Relaxed structures: P-6m2 ZrTe(10-10) on Pm-3m Cu3Au(100)

1 cell of ZrTe(10-10) on 1 of Cu3Au(100), with [0001] along [010]; the film is strained by −1.6% and −3.8% in the plane and +3.0% along its normal. The learned potential PET-MAD placed the film on the substrate, for up to three pairs of terminations. DFT then relaxed up to 6 Å on each side of the interface, with the rest of the substrate held and the rest of the film rigid, and the same atoms of each slab alone.

The interface (4 Au, 12 Cu, 4 Te and 4 Zr atoms), relaxed in r2SCAN+rVV10:
24
Lattice="3.726 0 0 0 3.726 0 0 0 40.32" pbc="T T F"
Au 3.724 3.723 6.98
Cu 1.863 1.86 7.118
Cu 0.003 1.861 8.839
Cu 1.863 3.723 8.839
Cu 1.862 1.862 10.689
Au 3.725 3.725 10.699
Cu 1.863 0 12.541
Cu 0 1.863 12.541
Au 0 0 14.404
Cu 1.863 1.863 14.404
Cu 1.868 0.004 16.249
Cu 3.724 1.861 16.248
Au 0.002 0.003 18.098
Cu 1.864 1.866 18.103
Cu 0.045 1.891 19.947
Cu 1.841 3.685 19.947
Te 2.733 0.999 22.152
Zr 0.876 2.858 23.36
Te 2.741 2.846 25.563
Zr 0.879 0.982 26.714
Te 2.743 0.978 28.947
Zr 0.882 2.841 30.109
Te 2.744 2.844 32.341
Zr 0.88 0.983 33.314

The strained slab of P-6m2 ZrTe(10-10) alone (4 Te and 4 Zr atoms), relaxed in r2SCAN+rVV10:
8
Lattice="3.726 0 0 0 3.726 0 0 0 25.6" pbc="T T F"
Te 2.774 0.961 7.221
Zr 0.911 2.824 8.514
Te 2.774 2.825 10.702
Zr 0.911 0.962 11.842
Te 2.774 0.962 14.074
Zr 0.913 2.825 15.235
Te 2.775 2.828 17.468
Zr 0.911 0.967 18.441

The interface (4 Au, 12 Cu, 4 Te and 4 Zr atoms), relaxed in r2SCAN+rVV10:
24
Lattice="3.726 0 0 0 3.726 0 0 0 40.32" pbc="T T F"
Cu 3.724 1.86 6.852
Cu 1.861 3.721 6.853
Au 3.725 0 8.658
Cu 1.861 1.862 8.65
Cu 3.717 1.862 10.518
Cu 1.861 3.724 10.518
Au 0 0 12.37
Cu 1.863 1.863 12.37
Cu 1.863 0 14.232
Cu 0 1.863 14.232
Au 0.003 0 16.074
Cu 1.867 1.863 16.129
Cu 1.869 0 17.94
Cu 0.007 1.863 17.943
Cu 1.871 1.863 19.658
Au 0.011 0 19.883
Te 1.912 1.867 22.212
Zr 0.048 0.004 23.418
Te 1.913 0.005 25.628
Zr 0.05 1.868 26.788
Te 1.913 1.868 29.022
Zr 0.052 0.006 30.184
Te 1.914 0.008 32.416
Zr 0.051 1.873 33.389
